Relaxed structures from a DFT study of XeF2 adsorbed on fluorinated wurtzite ZnO(10-10), with 11.9 F per nm²

They can include metastable forms and reference structures, such as a clean host or a free molecule. Learned potentials proposed many of the starting structures, and made any amorphous part.

A slab (F34O48XeZn64), relaxed in r2SCAN+rVV10 with the first 72 atoms held:
147
Lattice="12.9027 0 0 0 10.3924 0 0 0 34" pbc="T T F"
F 0.228 5.084 5
F 6.679 5.086 5.002
F 0.231 10.291 5
F 6.679 10.28 5.001
F 3.348 4.795 5.56
F 9.8 4.792 5.567
F 3.35 9.99 5.565
F 9.803 9.985 5.575
Zn 5.143 0.086 6.165
Zn 11.598 0.092 6.163
Zn 5.142 5.278 6.165
Zn 11.596 5.282 6.166
Zn 1.609 5.006 6.352
Zn 8.059 5.004 6.354
Zn 1.609 10.204 6.354
Zn 8.057 10.197 6.355
O 4.894 1.881 6.752
O 11.345 1.885 6.753
O 4.891 7.072 6.755
O 11.343 7.074 6.755
F 1.657 1.815 6.924
F 8.106 1.809 6.923
F 1.655 7.01 6.924
F 8.105 7.008 6.924
Zn 6.365 2.623 7.646
Zn 12.816 2.628 7.646
O 0.067 4.546 7.565
O 6.515 4.541 7.564
Zn 6.362 7.818 7.645
Zn 12.815 7.821 7.645
O 0.065 9.74 7.562
O 6.511 9.736 7.564
Zn 3.394 2.386 7.68
Zn 9.843 2.387 7.68
Zn 3.392 7.582 7.68
Zn 9.842 7.583 7.68
F 2.96 4.326 7.984
F 9.396 4.321 7.989
F 2.952 9.521 7.987
F 9.393 9.515 7.994
Zn 0.012 5.168 9.414
Zn 6.463 5.165 9.413
Zn 0.011 10.362 9.412
Zn 6.462 10.361 9.413
O 0.015 1.943 9.505
O 6.466 1.941 9.506
O 0.015 7.141 9.506
O 6.466 7.138 9.506
O 3.229 1.921 9.574
O 9.68 1.92 9.573
O 3.228 7.118 9.574
O 9.68 7.115 9.574
Zn 3.212 5.186 9.766
Zn 9.664 5.185 9.766
Zn 3.213 10.382 9.767
Zn 9.664 10.382 9.767
Zn 1.595 2.583 10.441
Zn 4.875 2.57 10.447
Zn 8.046 2.583 10.441
Zn 11.327 2.569 10.447
Zn 1.595 7.781 10.441
Zn 4.876 7.765 10.447
Zn 8.047 7.78 10.441
Zn 11.326 7.766 10.447
O 1.552 4.545 10.519
O 4.884 4.542 10.481
O 8.002 4.544 10.52
O 11.336 4.541 10.481
O 1.551 9.742 10.519
O 4.884 9.737 10.481
O 8.002 9.741 10.52
O 11.336 9.738 10.481
O 1.55 1.97 12.31
O 4.892 1.955 12.344
O 8 1.96 12.315
O 11.342 1.951 12.344
Zn 4.902 5.184 12.344
Zn 11.378 5.186 12.335
O 7.996 7.144 12.312
O 1.55 7.164 12.313
O 4.888 7.157 12.344
O 11.347 7.159 12.349
Zn 4.909 10.373 12.345
Zn 11.344 10.367 12.349
Zn 1.558 0.008 12.366
Zn 1.575 5.201 12.376
Zn 8.016 5.177 12.384
Zn 8.023 10.386 12.38
Zn 3.218 2.615 13.038
Zn 9.665 2.605 13.057
Zn 3.215 7.808 13.051
Zn 9.658 7.767 13.068
O 9.714 4.544 13.17
O 3.236 4.55 13.219
O 3.226 9.748 13.194
O 9.684 9.708 13.206
O 0.019 4.559 13.343
O 6.441 4.56 13.34
O 6.46 9.723 13.322
O 0.007 9.756 13.336
Zn 0.012 2.589 13.416
Zn 6.466 2.591 13.427
Zn 0.016 7.786 13.426
Zn 6.467 7.752 13.436
F 9.43 1.696 14.821
F 2.953 1.789 14.834
F 2.985 6.958 14.843
F 9.387 6.921 14.864
Zn 3.431 5.006 15.108
Zn 9.887 4.993 15.071
Zn 9.846 10.133 15.105
Zn 3.365 10.231 15.074
Zn 12.814 0.065 15.183
Zn 6.407 5.231 15.233
Zn 12.828 5.246 15.197
Zn 6.358 10.38 15.178
O 6.489 1.907 15.26
O 0.074 1.981 15.271
O 0.073 7.166 15.276
O 6.485 7.162 15.302
F 8.149 4.196 15.523
F 1.685 4.453 15.892
F 1.656 9.632 15.882
F 8.109 9.603 15.871
O 4.899 4.497 16.09
O 11.341 4.514 16.08
O 4.83 9.741 16.054
O 11.346 9.717 16.075
Zn 8.076 2.368 16.406
Zn 1.617 2.458 16.473
Zn 1.619 7.635 16.469
Zn 5.142 2.671 16.599
Zn 11.592 2.709 16.646
Zn 8.022 7.586 16.569
Zn 5.096 7.944 16.609
Zn 11.609 7.927 16.669
F 3.358 2.233 17.266
F 9.799 2.231 17.258
F 3.346 7.403 17.282
F 9.815 7.528 17.301
F 7.681 5.657 17.51
F 0.231 2.558 17.822
F 6.717 2.633 17.782
F 0.246 7.735 17.834
F 6.598 8.059 17.845
Xe 6.972 5.407 19.461
F 6.332 5.144 21.29

A slab (F34O48XeZn64), relaxed in r2SCAN+rVV10 with the first 72 atoms held:
147
Lattice="12.9027 0 0 0 10.3924 0 0 0 34" pbc="T T F"
F 0.228 5.084 5
F 6.679 5.086 5.002
F 0.231 10.291 5
F 6.679 10.28 5.001
F 3.348 4.795 5.56
F 9.8 4.792 5.567
F 3.35 9.99 5.565
F 9.803 9.985 5.575
Zn 5.143 0.086 6.165
Zn 11.598 0.092 6.163
Zn 5.142 5.278 6.165
Zn 11.596 5.282 6.166
Zn 1.609 5.006 6.352
Zn 8.059 5.004 6.354
Zn 1.609 10.204 6.354
Zn 8.057 10.197 6.355
O 4.894 1.881 6.752
O 11.345 1.885 6.753
O 4.891 7.072 6.755
O 11.343 7.074 6.755
F 1.657 1.815 6.924
F 8.106 1.809 6.923
F 1.655 7.01 6.924
F 8.105 7.008 6.924
Zn 6.365 2.623 7.646
Zn 12.816 2.628 7.646
O 0.067 4.546 7.565
O 6.515 4.541 7.564
Zn 6.362 7.818 7.645
Zn 12.815 7.821 7.645
O 0.065 9.74 7.562
O 6.511 9.736 7.564
Zn 3.394 2.386 7.68
Zn 9.843 2.387 7.68
Zn 3.392 7.582 7.68
Zn 9.842 7.583 7.68
F 2.96 4.326 7.984
F 9.396 4.321 7.989
F 2.952 9.521 7.987
F 9.393 9.515 7.994
Zn 0.012 5.168 9.414
Zn 6.463 5.165 9.413
Zn 0.011 10.362 9.412
Zn 6.462 10.361 9.413
O 0.015 1.943 9.505
O 6.466 1.941 9.506
O 0.015 7.141 9.506
O 6.466 7.138 9.506
O 3.229 1.921 9.574
O 9.68 1.92 9.573
O 3.228 7.118 9.574
O 9.68 7.115 9.574
Zn 3.212 5.186 9.766
Zn 9.664 5.185 9.766
Zn 3.213 10.382 9.767
Zn 9.664 10.382 9.767
Zn 1.595 2.583 10.441
Zn 4.875 2.57 10.447
Zn 8.046 2.583 10.441
Zn 11.327 2.569 10.447
Zn 1.595 7.781 10.441
Zn 4.876 7.765 10.447
Zn 8.047 7.78 10.441
Zn 11.326 7.766 10.447
O 1.552 4.545 10.519
O 4.884 4.542 10.481
O 8.002 4.544 10.52
O 11.336 4.541 10.481
O 1.551 9.742 10.519
O 4.884 9.737 10.481
O 8.002 9.741 10.52
O 11.336 9.738 10.481
O 1.546 1.948 12.314
O 4.898 1.966 12.348
O 8.001 1.968 12.312
O 11.338 1.96 12.344
Zn 4.896 5.175 12.347
Zn 11.36 5.175 12.346
O 11.342 7.149 12.344
O 1.55 7.158 12.319
O 4.889 7.15 12.345
O 8 7.166 12.309
Zn 4.929 10.386 12.332
Zn 11.346 10.378 12.344
Zn 8.022 0.005 12.377
Zn 1.57 5.191 12.379
Zn 8.014 5.204 12.367
Zn 1.563 10.372 12.382
Zn 9.669 7.806 13.046
Zn 3.208 2.57 13.065
Zn 9.666 2.612 13.051
Zn 3.213 7.807 13.059
O 3.235 4.513 13.202
O 9.679 4.55 13.199
O 3.266 9.748 13.168
O 9.681 9.742 13.215
O 0.009 4.524 13.321
O 6.459 4.563 13.338
O 12.889 9.753 13.326
Zn 0.014 2.553 13.44
Zn 6.47 2.593 13.427
Zn 0.01 7.785 13.434
Zn 6.464 7.789 13.412
O 6.465 9.76 13.351
F 9.419 1.758 14.837
F 3.006 6.895 14.831
F 9.388 6.966 14.834
F 2.963 1.744 14.877
Zn 3.411 4.931 15.094
Zn 9.826 5.022 15.086
Zn 3.425 10.193 15.069
Zn 9.872 10.204 15.105
Zn 12.863 0.035 15.217
Zn 6.364 0.057 15.204
Zn 12.802 5.169 15.181
Zn 6.373 5.271 15.181
O 0.052 1.961 15.303
O 6.524 1.977 15.278
O 0.032 7.088 15.263
O 6.521 7.189 15.271
F 1.691 9.353 15.46
F 1.67 4.419 15.87
F 8.108 4.436 15.886
F 8.128 9.655 15.893
O 4.904 4.543 16.085
O 11.287 4.509 16.06
O 4.873 9.732 16.101
O 11.353 9.686 16.055
Zn 1.627 7.545 16.384
Zn 8.08 2.435 16.469
Zn 8.074 7.659 16.474
Zn 1.595 2.414 16.559
Zn 5.143 7.914 16.633
Zn 11.611 7.886 16.623
Zn 11.575 2.724 16.652
Zn 5.178 2.751 16.667
F 9.805 2.191 17.277
F 3.394 2.358 17.33
F 9.817 7.435 17.261
F 3.341 7.485 17.274
F 1.42 0.471 17.421
F 6.71 2.538 17.837
F 6.681 7.766 17.818
F 0.299 7.861 17.778
F 0.19 2.838 17.854
Xe 2.085 10.352 19.333
F 2.702 9.866 21.121

A slab (F34O48XeZn64), relaxed in r2SCAN+rVV10 with the first 72 atoms held:
147
Lattice="12.9027 0 0 0 10.3924 0 0 0 34" pbc="T T F"
F 0.228 5.084 5
F 6.679 5.086 5.002
F 0.231 10.291 5
F 6.679 10.28 5.001
F 3.348 4.795 5.56
F 9.8 4.792 5.567
F 3.35 9.99 5.565
F 9.803 9.985 5.575
Zn 5.143 0.086 6.165
Zn 11.598 0.092 6.163
Zn 5.142 5.278 6.165
Zn 11.596 5.282 6.166
Zn 1.609 5.006 6.352
Zn 8.059 5.004 6.354
Zn 1.609 10.204 6.354
Zn 8.057 10.197 6.355
O 4.894 1.881 6.752
O 11.345 1.885 6.753
O 4.891 7.072 6.755
O 11.343 7.074 6.755
F 1.657 1.815 6.924
F 8.106 1.809 6.923
F 1.655 7.01 6.924
F 8.105 7.008 6.924
Zn 6.365 2.623 7.646
Zn 12.816 2.628 7.646
O 0.067 4.546 7.565
O 6.515 4.541 7.564
Zn 6.362 7.818 7.645
Zn 12.815 7.821 7.645
O 0.065 9.74 7.562
O 6.511 9.736 7.564
Zn 3.394 2.386 7.68
Zn 9.843 2.387 7.68
Zn 3.392 7.582 7.68
Zn 9.842 7.583 7.68
F 2.96 4.326 7.984
F 9.396 4.321 7.989
F 2.952 9.521 7.987
F 9.393 9.515 7.994
Zn 0.012 5.168 9.414
Zn 6.463 5.165 9.413
Zn 0.011 10.362 9.412
Zn 6.462 10.361 9.413
O 0.015 1.943 9.505
O 6.466 1.941 9.506
O 0.015 7.141 9.506
O 6.466 7.138 9.506
O 3.229 1.921 9.574
O 9.68 1.92 9.573
O 3.228 7.118 9.574
O 9.68 7.115 9.574
Zn 3.212 5.186 9.766
Zn 9.664 5.185 9.766
Zn 3.213 10.382 9.767
Zn 9.664 10.382 9.767
Zn 1.595 2.583 10.441
Zn 4.875 2.57 10.447
Zn 8.046 2.583 10.441
Zn 11.327 2.569 10.447
Zn 1.595 7.781 10.441
Zn 4.876 7.765 10.447
Zn 8.047 7.78 10.441
Zn 11.326 7.766 10.447
O 1.552 4.545 10.519
O 4.884 4.542 10.481
O 8.002 4.544 10.52
O 11.336 4.541 10.481
O 1.551 9.742 10.519
O 4.884 9.737 10.481
O 8.002 9.741 10.52
O 11.336 9.738 10.481
O 1.546 1.948 12.314
O 4.898 1.966 12.348
O 8.001 1.968 12.312
O 11.34 1.959 12.345
Zn 4.898 5.175 12.346
Zn 11.361 5.174 12.346
O 11.342 7.149 12.344
O 1.55 7.158 12.319
O 4.891 7.151 12.345
O 8 7.166 12.309
Zn 4.929 10.386 12.332
Zn 11.348 10.378 12.345
Zn 8.022 0.005 12.377
Zn 1.57 5.191 12.379
Zn 8.015 5.204 12.367
Zn 1.563 10.373 12.382
Zn 9.669 7.807 13.045
Zn 3.208 2.571 13.065
Zn 9.668 2.611 13.051
Zn 3.214 7.806 13.056
O 3.236 4.513 13.201
O 9.679 4.55 13.198
O 3.265 9.747 13.167
O 9.682 9.742 13.215
O 0.01 4.523 13.321
O 6.46 4.563 13.338
O 12.891 9.754 13.33
Zn 0.015 2.552 13.442
Zn 6.471 2.593 13.426
Zn 0.011 7.786 13.432
Zn 6.465 7.789 13.412
O 6.465 9.761 13.352
F 9.42 1.757 14.837
F 3.01 6.897 14.83
F 9.386 6.968 14.833
F 2.963 1.745 14.877
Zn 3.414 4.932 15.093
Zn 9.825 5.024 15.084
Zn 3.427 10.195 15.066
Zn 9.874 10.203 15.105
Zn 12.864 0.036 15.222
Zn 6.364 0.057 15.206
Zn 12.804 5.169 15.18
Zn 6.375 5.271 15.18
O 0.053 1.961 15.307
O 6.526 1.977 15.277
O 0.035 7.088 15.26
O 6.523 7.19 15.27
F 1.695 9.361 15.479
F 1.674 4.422 15.867
F 8.109 4.436 15.885
F 8.129 9.656 15.893
O 4.906 4.545 16.085
O 11.286 4.513 16.057
O 4.872 9.734 16.104
O 11.354 9.681 16.055
Zn 1.63 7.539 16.38
Zn 8.082 2.434 16.467
Zn 8.076 7.661 16.474
Zn 1.595 2.417 16.566
Zn 5.145 7.913 16.63
Zn 11.614 7.883 16.625
Zn 11.576 2.73 16.655
Zn 5.181 2.753 16.665
F 9.807 2.193 17.277
F 3.399 2.355 17.326
F 9.819 7.432 17.261
F 3.344 7.481 17.273
F 1.407 0.489 17.445
F 6.712 2.537 17.837
F 0.191 2.87 17.849
F 0.304 7.85 17.777
F 6.682 7.771 17.817
Xe 2.241 10.273 19.261
F 3.012 9.692 20.959

A slab (F34O48XeZn64), relaxed in r2SCAN+rVV10 with the first 72 atoms held:
147
Lattice="12.9027 0 0 0 10.3924 0 0 0 34" pbc="T T F"
F 0.228 5.084 5
F 6.679 5.086 5.002
F 0.231 10.291 5
F 6.679 10.28 5.001
F 3.348 4.795 5.56
F 9.8 4.792 5.567
F 3.35 9.99 5.565
F 9.803 9.985 5.575
Zn 5.143 0.086 6.165
Zn 11.598 0.092 6.163
Zn 5.142 5.278 6.165
Zn 11.596 5.282 6.166
Zn 1.609 5.006 6.352
Zn 8.059 5.004 6.354
Zn 1.609 10.204 6.354
Zn 8.057 10.197 6.355
O 4.894 1.881 6.752
O 11.345 1.885 6.753
O 4.891 7.072 6.755
O 11.343 7.074 6.755
F 1.657 1.815 6.924
F 8.106 1.809 6.923
F 1.655 7.01 6.924
F 8.105 7.008 6.924
Zn 6.365 2.623 7.646
Zn 12.816 2.628 7.646
O 0.067 4.546 7.565
O 6.515 4.541 7.564
Zn 6.362 7.818 7.645
Zn 12.815 7.821 7.645
O 0.065 9.74 7.562
O 6.511 9.736 7.564
Zn 3.394 2.386 7.68
Zn 9.843 2.387 7.68
Zn 3.392 7.582 7.68
Zn 9.842 7.583 7.68
F 2.96 4.326 7.984
F 9.396 4.321 7.989
F 2.952 9.521 7.987
F 9.393 9.515 7.994
Zn 0.012 5.168 9.414
Zn 6.463 5.165 9.413
Zn 0.011 10.362 9.412
Zn 6.462 10.361 9.413
O 0.015 1.943 9.505
O 6.466 1.941 9.506
O 0.015 7.141 9.506
O 6.466 7.138 9.506
O 3.229 1.921 9.574
O 9.68 1.92 9.573
O 3.228 7.118 9.574
O 9.68 7.115 9.574
Zn 3.212 5.186 9.766
Zn 9.664 5.185 9.766
Zn 3.213 10.382 9.767
Zn 9.664 10.382 9.767
Zn 1.595 2.583 10.441
Zn 4.875 2.57 10.447
Zn 8.046 2.583 10.441
Zn 11.327 2.569 10.447
Zn 1.595 7.781 10.441
Zn 4.876 7.765 10.447
Zn 8.047 7.78 10.441
Zn 11.326 7.766 10.447
O 1.552 4.545 10.519
O 4.884 4.542 10.481
O 8.002 4.544 10.52
O 11.336 4.541 10.481
O 1.551 9.742 10.519
O 4.884 9.737 10.481
O 8.002 9.741 10.52
O 11.336 9.738 10.481
O 1.545 1.949 12.314
O 4.898 1.966 12.348
O 8.001 1.968 12.312
O 11.34 1.959 12.345
Zn 4.898 5.175 12.346
Zn 11.361 5.174 12.346
O 11.342 7.149 12.344
O 1.55 7.157 12.318
O 4.891 7.151 12.344
O 8 7.166 12.309
Zn 4.929 10.386 12.332
Zn 11.35 10.378 12.346
Zn 8.022 0.005 12.377
Zn 1.569 5.191 12.379
Zn 8.014 5.204 12.367
Zn 1.562 10.374 12.382
Zn 9.669 7.807 13.043
Zn 3.208 2.571 13.065
Zn 9.668 2.611 13.051
Zn 3.214 7.806 13.055
O 3.236 4.514 13.2
O 9.679 4.55 13.197
O 3.264 9.746 13.168
O 9.682 9.742 13.214
O 0.01 4.522 13.321
O 6.46 4.563 13.338
O 12.893 9.755 13.333
Zn 0.015 2.552 13.444
Zn 6.471 2.592 13.425
Zn 0.011 7.786 13.432
Zn 6.465 7.789 13.412
O 6.465 9.76 13.352
F 9.419 1.756 14.837
F 3.011 6.899 14.829
F 9.384 6.97 14.832
F 2.962 1.745 14.875
Zn 3.414 4.933 15.092
Zn 9.823 5.027 15.082
Zn 3.429 10.197 15.065
Zn 9.874 10.202 15.105
Zn 12.864 0.037 15.227
Zn 6.364 0.056 15.206
Zn 12.804 5.17 15.18
Zn 6.374 5.27 15.18
O 0.051 1.962 15.31
O 6.525 1.976 15.277
O 0.037 7.089 15.259
O 6.522 7.189 15.27
F 1.697 9.368 15.495
F 1.674 4.424 15.865
F 8.107 4.436 15.885
F 8.128 9.655 15.892
O 4.905 4.543 16.085
O 11.284 4.518 16.056
O 4.872 9.733 16.105
O 11.354 9.678 16.054
Zn 1.631 7.537 16.379
Zn 8.081 2.434 16.467
Zn 8.076 7.66 16.475
Zn 1.591 2.42 16.571
Zn 5.145 7.912 16.629
Zn 11.614 7.881 16.626
Zn 11.574 2.736 16.655
Zn 5.179 2.75 16.664
F 9.806 2.196 17.277
F 3.397 2.347 17.325
F 9.819 7.429 17.26
F 3.346 7.477 17.272
F 1.379 0.502 17.464
F 6.71 2.535 17.836
F 0.189 2.893 17.846
F 0.304 7.843 17.777
F 6.682 7.772 17.816
Xe 2.278 10.241 19.233
F 3.107 9.619 20.889

A slab (F34O48XeZn64), relaxed in r2SCAN+rVV10 with the first 72 atoms held:
147
Lattice="12.9027 0 0 0 10.3924 0 0 0 34" pbc="T T F"
F 0.228 5.084 5
F 6.679 5.086 5.002
F 0.231 10.291 5
F 6.679 10.28 5.001
F 3.348 4.795 5.56
F 9.8 4.792 5.567
F 3.35 9.99 5.565
F 9.803 9.985 5.575
Zn 5.143 0.086 6.165
Zn 11.598 0.092 6.163
Zn 5.142 5.278 6.165
Zn 11.596 5.282 6.166
Zn 1.609 5.006 6.352
Zn 8.059 5.004 6.354
Zn 1.609 10.204 6.354
Zn 8.057 10.197 6.355
O 4.894 1.881 6.752
O 11.345 1.885 6.753
O 4.891 7.072 6.755
O 11.343 7.074 6.755
F 1.657 1.815 6.924
F 8.106 1.809 6.923
F 1.655 7.01 6.924
F 8.105 7.008 6.924
Zn 6.365 2.623 7.646
Zn 12.816 2.628 7.646
O 0.067 4.546 7.565
O 6.515 4.541 7.564
Zn 6.362 7.818 7.645
Zn 12.815 7.821 7.645
O 0.065 9.74 7.562
O 6.511 9.736 7.564
Zn 3.394 2.386 7.68
Zn 9.843 2.387 7.68
Zn 3.392 7.582 7.68
Zn 9.842 7.583 7.68
F 2.96 4.326 7.984
F 9.396 4.321 7.989
F 2.952 9.521 7.987
F 9.393 9.515 7.994
Zn 0.012 5.168 9.414
Zn 6.463 5.165 9.413
Zn 0.011 10.362 9.412
Zn 6.462 10.361 9.413
O 0.015 1.943 9.505
O 6.466 1.941 9.506
O 0.015 7.141 9.506
O 6.466 7.138 9.506
O 3.229 1.921 9.574
O 9.68 1.92 9.573
O 3.228 7.118 9.574
O 9.68 7.115 9.574
Zn 3.212 5.186 9.766
Zn 9.664 5.185 9.766
Zn 3.213 10.382 9.767
Zn 9.664 10.382 9.767
Zn 1.595 2.583 10.441
Zn 4.875 2.57 10.447
Zn 8.046 2.583 10.441
Zn 11.327 2.569 10.447
Zn 1.595 7.781 10.441
Zn 4.876 7.765 10.447
Zn 8.047 7.78 10.441
Zn 11.326 7.766 10.447
O 1.552 4.545 10.519
O 4.884 4.542 10.481
O 8.002 4.544 10.52
O 11.336 4.541 10.481
O 1.551 9.742 10.519
O 4.884 9.737 10.481
O 8.002 9.741 10.52
O 11.336 9.738 10.481
Zn 11.327 0.018 12.331
Zn 1.587 0.051 12.348
O 4.896 1.942 12.323
O 1.546 2.006 12.327
O 8.053 1.993 12.319
O 1.593 7.107 12.279
O 4.889 7.147 12.342
O 7.981 7.14 12.299
O 11.334 7.107 12.318
Zn 4.914 10.364 12.342
Zn 8.045 0.028 12.382
O 11.328 1.984 12.369
Zn 1.559 5.146 12.39
Zn 11.339 5.131 12.352
Zn 4.892 5.172 12.358
Zn 8.003 5.175 12.38
Zn 9.655 7.74 13.028
Zn 3.234 2.59 13.066
Zn 3.22 7.798 13.059
Zn 9.696 2.631 13.238
O 3.225 4.531 13.24
O 0.013 9.699 13.204
O 3.225 9.741 13.206
O 9.704 9.678 13.196
O 6.446 4.528 13.342
O 9.669 4.601 13.253
Zn 0.034 7.741 13.284
O 6.474 9.748 13.326
Zn 6.476 2.553 13.403
O 12.89 4.586 13.433
Zn 6.465 7.773 13.422
Zn 12.884 2.586 13.493
F 9.052 1.508 14.786
F 2.978 6.946 14.843
F 3.203 1.781 14.871
F 9.395 7.038 14.87
F 10.962 3.21 15.15
Zn 3.355 4.986 15.135
Zn 9.797 10.067 15.093
Zn 0.065 10.189 15.057
Zn 3.447 10.204 15.087
Zn 6.322 0.039 15.181
O 0.29 1.716 15.193
Zn 9.918 5.005 15.15
Zn 6.373 5.186 15.201
Zn 12.809 5.39 15.207
O 0.129 7.35 15.184
O 6.382 1.961 15.261
O 6.499 7.112 15.254
F 8.176 4.371 15.892
F 1.562 4.461 15.916
F 8.052 9.614 15.883
F 1.76 9.628 15.965
O 4.852 4.545 16.102
O 4.883 9.61 16.064
O 11.368 9.953 16.101
Zn 7.981 2.341 16.443
O 11.269 5.68 16.387
Zn 11.505 1.71 16.484
Zn 1.541 2.399 16.495
Zn 7.99 7.645 16.466
Zn 1.621 7.651 16.486
Zn 5.05 2.723 16.638
Zn 5.098 7.809 16.644
Zn 11.526 7.905 16.564
F 9.704 1.959 17.232
F 3.239 2.335 17.326
F 3.316 7.336 17.3
F 9.705 7.832 17.299
F 12.883 2.378 17.694
F 6.613 2.539 17.796
F 6.617 7.596 17.831
F 0.162 7.753 17.771
Xe 11.07 4.939 18.398
F 10.874 4.279 20.262

A slab (F32O48Zn64), relaxed in r2SCAN+rVV10 with the first 72 atoms held:
144
Lattice="12.9027 0 0 0 10.3924 0 0 0 30" pbc="T T F"
F 0.228 5.084 5
F 6.679 5.086 5.002
F 0.231 10.291 5
F 6.679 10.28 5.001
F 3.348 4.795 5.56
F 9.8 4.792 5.567
F 3.35 9.99 5.565
F 9.803 9.985 5.575
Zn 5.143 0.086 6.165
Zn 11.598 0.092 6.163
Zn 5.142 5.278 6.165
Zn 11.596 5.282 6.166
Zn 1.609 5.006 6.352
Zn 8.059 5.004 6.354
Zn 1.609 10.204 6.354
Zn 8.057 10.197 6.355
O 4.894 1.881 6.752
O 11.345 1.885 6.753
O 4.891 7.072 6.755
O 11.343 7.074 6.755
F 1.657 1.815 6.924
F 8.106 1.809 6.923
F 1.655 7.01 6.924
F 8.105 7.008 6.924
Zn 6.365 2.623 7.646
Zn 12.816 2.628 7.646
O 0.067 4.546 7.565
O 6.515 4.541 7.564
Zn 6.362 7.818 7.645
Zn 12.815 7.821 7.645
O 0.065 9.74 7.562
O 6.511 9.736 7.564
Zn 3.394 2.386 7.68
Zn 9.843 2.387 7.68
Zn 3.392 7.582 7.68
Zn 9.842 7.583 7.68
F 2.96 4.326 7.984
F 9.396 4.321 7.989
F 2.952 9.521 7.987
F 9.393 9.515 7.994
Zn 0.012 5.168 9.414
Zn 6.463 5.165 9.413
Zn 0.011 10.362 9.412
Zn 6.462 10.361 9.413
O 0.015 1.943 9.505
O 6.466 1.941 9.506
O 0.015 7.141 9.506
O 6.466 7.138 9.506
O 3.229 1.921 9.574
O 9.68 1.92 9.573
O 3.228 7.118 9.574
O 9.68 7.115 9.574
Zn 3.212 5.186 9.766
Zn 9.664 5.185 9.766
Zn 3.213 10.382 9.767
Zn 9.664 10.382 9.767
Zn 1.595 2.583 10.441
Zn 4.875 2.57 10.447
Zn 8.046 2.583 10.441
Zn 11.327 2.569 10.447
Zn 1.595 7.781 10.441
Zn 4.876 7.765 10.447
Zn 8.047 7.78 10.441
Zn 11.326 7.766 10.447
O 1.552 4.545 10.519
O 4.884 4.542 10.481
O 8.002 4.544 10.52
O 11.336 4.541 10.481
O 1.551 9.742 10.519
O 4.884 9.737 10.481
O 8.002 9.741 10.52
O 11.336 9.738 10.481
O 1.563 1.953 12.302
O 4.893 1.953 12.332
O 8.002 1.958 12.305
O 11.333 1.952 12.344
Zn 4.9 5.177 12.348
Zn 11.343 5.175 12.345
O 4.892 7.149 12.333
O 11.333 7.148 12.344
O 1.562 7.15 12.302
O 8 7.153 12.305
Zn 4.901 10.372 12.348
Zn 11.342 10.371 12.346
Zn 1.574 5.19 12.373
Zn 8.025 5.189 12.386
Zn 1.573 10.385 12.373
Zn 8.026 10.386 12.386
Zn 3.223 2.6 13.059
Zn 9.658 2.596 13.067
Zn 3.222 7.797 13.059
Zn 9.657 7.791 13.065
O 3.23 4.539 13.216
O 3.23 9.736 13.216
O 0.001 4.534 13.323
O 9.697 4.536 13.258
O 6.458 4.553 13.332
O 0 9.73 13.326
O 6.459 9.749 13.333
O 9.696 9.73 13.256
Zn 0.025 2.555 13.408
Zn 6.46 2.581 13.416
Zn 0.024 7.753 13.407
Zn 6.46 7.778 13.417
F 3.052 1.766 14.843
F 9.312 1.795 14.843
F 3.046 6.963 14.841
F 9.313 6.993 14.843
Zn 3.393 5.009 15.111
Zn 9.858 5.016 15.132
Zn 12.843 5.196 15.145
Zn 3.393 10.206 15.11
Zn 9.858 10.21 15.131
Zn 12.846 10.391 15.15
Zn 6.341 0.056 15.188
O 0.133 1.984 15.241
Zn 6.34 5.252 15.186
O 0.131 7.178 15.24
O 6.468 1.975 15.263
O 6.466 7.171 15.264
F 1.659 4.462 15.912
F 8.102 4.462 15.856
F 1.661 9.653 15.911
F 8.102 9.658 15.856
O 4.869 4.511 16.078
O 4.869 9.707 16.078
O 11.309 5.158 16.246
O 11.309 10.358 16.245
Zn 1.56 2.464 16.495
Zn 8.013 2.477 16.454
Zn 1.563 7.654 16.49
Zn 8.014 7.672 16.454
Zn 5.089 2.706 16.65
Zn 5.09 7.903 16.651
Zn 11.534 1.826 16.797
Zn 11.537 7.016 16.8
F 9.77 2.473 17.245
F 9.771 7.665 17.247
F 3.286 2.282 17.289
F 3.29 7.469 17.285
F 0.151 2.348 17.845
F 6.637 2.53 17.811
F 0.153 7.547 17.841
F 6.64 7.73 17.812
